Relaxed structures: Ni2BiSbAs2

In Ni2BiSbAs2, a fraction x of the As atoms was replaced by P. Every composition used one cell of 12 atoms with 4 of these sites, and the atoms and the lattice relaxed.

Ni4Bi2Sb2As3P (P1), relaxed in PBEsol (VASP):
12
Lattice="5.9855 -0.0801 0.0243 -0.08 5.9899 0.0184 0.0246 0.0188 6.0053" pbc="T T T"
Ni 0.091 0.159 0.116
As 5.146 2.148 0.829
Sb 3.711 5.181 0.821
Bi 2.189 2.178 2.246
As 0.673 5.207 2.248
Ni 5.719 3.017 2.948
Ni 2.869 5.736 3.158
Sb 5.211 0.688 3.836
P 3.748 3.73 3.802
As 2.283 0.772 5.236
Bi 0.776 3.829 5.213
Ni 3.163 2.928 5.835

Ni2BiSbAsP (P21), relaxed in PBEsol (VASP):
{"group": "P2_1", "cell": {"a": 5.948, "b": 5.967, "c": 5.957, "beta": 93.05}, "sites": [["As", "2a", 0.3668, 0.6309, 0.113], ["Bi", "2a", 0.3615, 0.8658, 0.6102], ["Ni", "2a", 0.0254, 0.525, 0.2782], ["Ni", "2a", 0.4753, 0.4754, 0.7734], ["P", "2a", 0.1241, 0.3724, 0.6316], ["Sb", "2a", 0.1233, 0.1305, 0.126]]}

Ni4Bi2Sb2AsP3 (P1), relaxed in PBEsol (VASP):
12
Lattice="5.9085 -0.134 0.0235 -0.134 5.9112 0.0191 0.0237 0.0194 5.9314" pbc="T T T"
Ni 0.174 0.152 0.157
As 5.053 2.058 0.817
Sb 3.587 5.094 0.798
Bi 2.116 2.12 2.208
P 0.595 5.16 2.235
Ni 5.635 2.995 2.883
Ni 2.695 5.646 3.156
Sb 5.164 0.615 3.774
P 3.667 3.66 3.753
Bi 0.756 3.782 5.14
P 2.268 0.711 5.182
Ni 3.079 2.787 5.739

Ni2BiSbP2 (P21), relaxed in PBEsol (VASP):
{"group": "P2_1", "cell": {"a": 5.865, "b": 5.894, "c": 5.874, "beta": 92.17}, "sites": [["Bi", "2a", 0.1162, 0.6321, 0.3642], ["Ni", "2a", 0.2243, 0.4714, 0.9633], ["Ni", "2a", 0.2893, 0.0309, 0.4779], ["P", "2a", 0.1321, 0.1274, 0.1272], ["P", "2a", 0.3831, 0.3696, 0.6306], ["Sb", "2a", 0.3775, 0.8687, 0.8769]]}
